Relaxed structures: Fm-3m Al(100) on P4/nmm BaHBr(001)

13 cells of Al(100) on 5 of BaHBr(001), with [05-1] along [120]; the film is strained by −0.4% and −0.4% in the plane and +0.5% along its normal. The learned potential PET-MAD placed the film on the substrate, for up to three pairs of terminations. DFT then relaxed up to 6 Å on each side of the interface, with the rest of the substrate held and the rest of the film rigid, and the same atoms of each slab alone.

The interface (Al78Ba30Br30H30), relaxed in r2SCAN+rVV10:
168
Lattice="4.5178 9.0355 0 -9.0355 4.5178 0 0 0 46.08" pbc="T T F"
Br -6.778 4.52 6.624
Br -2.26 4.52 6.624
Br 2.258 4.52 6.624
Br -2.26 9.038 6.624
Br 2.258 9.038 6.624
Ba -4.517 2.261 7.797
Ba 0 2.261 7.797
Ba -4.517 6.779 7.797
Ba 0 6.779 7.797
Ba -4.517 11.296 7.797
H 0 0 9.208
H -2.264 2.257 9.208
H -4.518 4.518 9.208
H 0 4.518 9.208
H -6.782 6.775 9.208
H -2.264 6.775 9.208
H 2.254 6.775 9.208
H -4.518 9.035 9.208
H 0 9.035 9.208
H -2.264 11.293 9.208
Ba -6.781 4.521 10.626
Ba -2.264 4.521 10.626
Ba 2.254 4.521 10.626
Ba -2.264 9.038 10.626
Ba 2.254 9.038 10.626
Br -4.518 2.259 11.712
Br 0 2.259 11.712
Br -4.518 6.777 11.712
Br 0 6.777 11.712
Br -4.518 11.294 11.712
Br -6.777 4.518 14.002
Br -2.259 4.518 14.002
Br 2.259 4.518 14.002
Br -2.259 9.036 14.002
Br 2.259 9.036 14.002
Ba -4.518 2.259 15.098
Ba 0 2.259 15.098
Ba -4.518 6.777 15.098
Ba 0 6.777 15.098
Ba -4.518 11.294 15.098
H 0 0 16.526
H -2.259 2.259 16.526
H -4.518 4.518 16.526
H 0 4.518 16.526
H -6.777 6.777 16.526
H -2.259 6.777 16.526
H 2.259 6.777 16.526
H -4.518 9.036 16.526
H 0 9.036 16.526
H -2.259 11.294 16.526
Ba -6.777 4.518 17.954
Ba -2.259 4.518 17.954
Ba 2.259 4.518 17.954
Ba -2.259 9.036 17.954
Ba 2.259 9.036 17.954
Br -4.518 2.259 19.05
Br 0 2.259 19.05
Br -4.518 6.777 19.05
Br 0 6.777 19.05
Br -4.518 11.294 19.05
Br -6.777 4.518 21.341
Br -2.259 4.518 21.341
Br 2.259 4.518 21.341
Br -2.259 9.036 21.341
Br 2.259 9.036 21.341
Ba -4.52 2.259 22.432
Ba 0 2.257 22.427
Ba -4.517 6.778 22.434
Ba 0.001 6.777 22.432
Ba -4.518 11.295 22.407
H -2.255 2.262 23.81
H -4.515 4.515 23.808
H -0.002 4.515 23.81
H -6.78 6.775 23.802
H -2.258 6.776 23.809
H 2.276 6.777 23.811
H -0.002 9.037 23.803
H -4.517 9.055 23.815
H -2.278 11.293 23.819
H -4.516 13.538 23.815
Ba -6.774 4.517 25.22
Ba -2.258 4.518 25.224
Ba 2.257 4.517 25.214
Ba -2.26 9.033 25.222
Ba 2.259 9.037 25.215
Br 0.009 2.253 26.191
Br -4.525 6.778 26.169
Br 0.007 6.785 26.176
Br -0.001 11.288 26.179
Br -4.529 11.297 26.272
Al -3 2.689 29.432
Al -6.828 3.736 29.426
Al -0.592 4.079 29.434
Al -4.396 5.101 29.435
Al 1.855 5.445 29.426
Al -8.215 6.148 29.418
Al -1.976 6.494 29.436
Al -5.805 7.55 29.428
Al 0.465 7.904 29.424
Al -3.346 8.929 29.43
Al 2.883 9.28 29.424
Al -0.937 10.311 29.424
Al -4.754 11.366 29.374
Al -1.098 2.154 31.418
Al -4.926 3.196 31.42
Al 1.332 3.55 31.427
Al -2.489 4.589 31.44
Al -6.316 5.628 31.429
Al -0.056 5.982 31.419
Al -3.884 7.024 31.42
Al 2.377 7.371 31.416
Al -1.452 8.415 31.432
Al -5.273 9.458 31.418
Al 0.988 9.802 31.426
Al -2.842 10.846 31.414
Al -4.229 13.275 31.413
Al 0.809 1.632 33.412
Al -3.011 2.676 33.415
Al -6.835 3.721 33.415
Al -0.579 4.069 33.415
Al -4.404 5.11 33.415
Al 1.854 5.456 33.415
Al -1.97 6.501 33.415
Al -5.792 7.547 33.413
Al 0.467 7.89 33.413
Al -3.359 8.934 33.415
Al 2.895 9.28 33.415
Al -0.931 10.324 33.413
Al -4.749 11.367 33.408
Al -1.1 2.156 35.383
Al -4.923 3.199 35.383
Al 1.332 3.546 35.383
Al -2.49 4.589 35.383
Al -6.313 5.631 35.383
Al -0.058 5.979 35.383
Al -3.88 7.021 35.383
Al 2.375 7.369 35.383
Al -1.448 8.412 35.383
Al -5.27 9.454 35.383
Al 0.985 9.802 35.383
Al -2.838 10.844 35.383
Al -4.228 13.277 35.383
Al 0.809 1.633 37.403
Al -3.014 2.676 37.403
Al -6.837 3.719 37.403
Al -0.581 4.066 37.403
Al -4.404 5.109 37.403
Al 1.851 5.456 37.403
Al -1.971 6.499 37.403
Al -5.794 7.541 37.403
Al 0.461 7.889 37.403
Al -3.361 8.931 37.403
Al 2.894 9.279 37.403
Al -0.929 10.321 37.403
Al -4.752 11.364 37.403
Al -1.102 2.154 39.438
Al -4.925 3.196 39.438
Al 1.331 3.544 39.438
Al -2.492 4.586 39.438
Al -6.315 5.629 39.438
Al -0.059 5.976 39.438
Al -3.882 7.019 39.438
Al 2.373 7.367 39.438
Al -1.449 8.409 39.438
Al -5.272 9.452 39.438
Al 0.983 9.799 39.438
Al -2.839 10.842 39.438
Al -4.23 13.274 39.438

The strained slab of Fm-3m Al(100) alone (Al78), relaxed in r2SCAN+rVV10:
78
Lattice="4.5178 9.0355 0 -9.0355 4.5178 0 0 0 24" pbc="T T F"
Al 0.815 1.629 7.054
Al -3.007 2.672 7.054
Al -6.83 3.714 7.054
Al -0.575 4.062 7.054
Al -4.397 5.104 7.054
Al 1.858 5.452 7.054
Al -1.965 6.494 7.054
Al -5.788 7.537 7.054
Al 0.468 7.884 7.054
Al -3.355 8.927 7.054
Al 2.9 9.274 7.054
Al -0.922 10.317 7.054
Al -4.745 11.36 7.054
Al -1.096 2.15 9.055
Al -4.919 3.193 9.055
Al 1.337 3.541 9.055
Al -2.486 4.583 9.055
Al -6.309 5.626 9.055
Al -0.054 5.973 9.055
Al -3.876 7.016 9.055
Al 2.379 7.363 9.055
Al -1.444 8.406 9.055
Al -5.266 9.448 9.055
Al 0.989 9.796 9.055
Al -2.834 10.838 9.055
Al -4.224 13.271 9.055
Al 0.815 1.629 11.045
Al -3.007 2.672 11.045
Al -6.83 3.714 11.045
Al -0.575 4.062 11.045
Al -4.397 5.104 11.045
Al 1.858 5.452 11.045
Al -1.965 6.495 11.045
Al -5.787 7.537 11.045
Al 0.468 7.885 11.045
Al -3.355 8.927 11.045
Al 2.901 9.275 11.045
Al -0.922 10.317 11.045
Al -4.745 11.36 11.045
Al -1.096 2.151 13.013
Al -4.918 3.193 13.013
Al 1.337 3.541 13.013
Al -2.486 4.583 13.013
Al -6.309 5.626 13.013
Al -0.053 5.973 13.013
Al -3.876 7.016 13.013
Al 2.38 7.364 13.013
Al -1.443 8.406 13.013
Al -5.266 9.449 13.013
Al 0.989 9.796 13.013
Al -2.833 10.839 13.013
Al -4.223 13.271 13.013
Al 0.813 1.628 15.032
Al -3.009 2.67 15.032
Al -6.832 3.713 15.032
Al -0.577 4.061 15.032
Al -4.399 5.103 15.032
Al 1.856 5.451 15.032
Al -1.967 6.493 15.032
Al -5.79 7.536 15.032
Al 0.466 7.883 15.032
Al -3.357 8.926 15.032
Al 2.899 9.273 15.032
Al -0.924 10.316 15.032
Al -4.747 11.358 15.032
Al -1.097 2.148 17.067
Al -4.92 3.191 17.067
Al 1.335 3.538 17.067
Al -2.487 4.581 17.067
Al -6.31 5.623 17.067
Al -0.055 5.971 17.067
Al -3.878 7.013 17.067
Al 2.378 7.361 17.067
Al -1.445 8.404 17.067
Al -5.268 9.446 17.067
Al 0.988 9.794 17.067
Al -2.835 10.836 17.067
Al -4.225 13.269 17.067
